Relaxed structures: I4/mmm Ba2ZrO4(001) on Fd-3m C(100)

2 cells of Ba2ZrO4(001) on 5 of C(100), with [110] along [01-3]; the film is strained by −4.9% and −4.9% in the plane and +3.8% along its normal. The learned potential PET-MAD placed the film on the substrate, for up to three pairs of terminations. DFT then relaxed up to 6 Å on each side of the interface, with the rest of the substrate held and the rest of the film rigid, and the same atoms of each slab alone.

The strained slab of I4/mmm Ba2ZrO4(001) alone (12 Ba, 24 O and 6 Zr atoms), relaxed in r2SCAN+rVV10:
42
Lattice="2.5165 5.0329 0 -5.0329 2.5165 0 0 0 32" pbc="T T F"
Ba -0.704 1.231 6.855
O -3.212 2.49 6.896
O 0.551 3.738 6.896
Ba -1.962 5.007 6.856
Zr -3.216 2.487 9.007
O -1.173 2.641 9.005
Zr 0.555 3.745 9.007
O -3.379 4.53 9.004
O 2.289 4.838 8.993
O -0.542 5.475 8.996
Ba -0.694 1.224 11.186
O -3.224 2.487 11.203
O 0.555 3.752 11.204
Ba -1.955 5.003 11.185
O -0.7 1.227 13.877
O -1.958 5.001 13.877
Ba -3.215 2.485 13.959
Ba 0.56 3.743 13.959
Zr -0.7 1.227 16.052
O -1.331 3.113 16.051
O -3.844 4.366 16.056
Zr -1.958 5.002 16.052
O -0.069 5.624 16.056
O -2.589 6.888 16.051
Ba -3.215 2.485 18.145
Ba 0.559 3.743 18.145
O -0.7 1.227 18.23
O -1.958 5.002 18.23
O -3.217 2.491 20.825
O 0.557 3.749 20.825
Ba -0.701 1.227 20.912
Ba -1.959 5.002 20.912
Zr -3.219 2.486 23.018
O -1.332 3.105 23.027
Zr 0.556 3.745 23.018
O -3.871 4.365 23.014
O -0.096 5.624 23.014
O -2.59 6.88 23.027
Ba -0.697 1.23 25.093
O -3.218 2.487 25.145
O 0.556 3.746 25.145
Ba -1.955 5.005 25.093
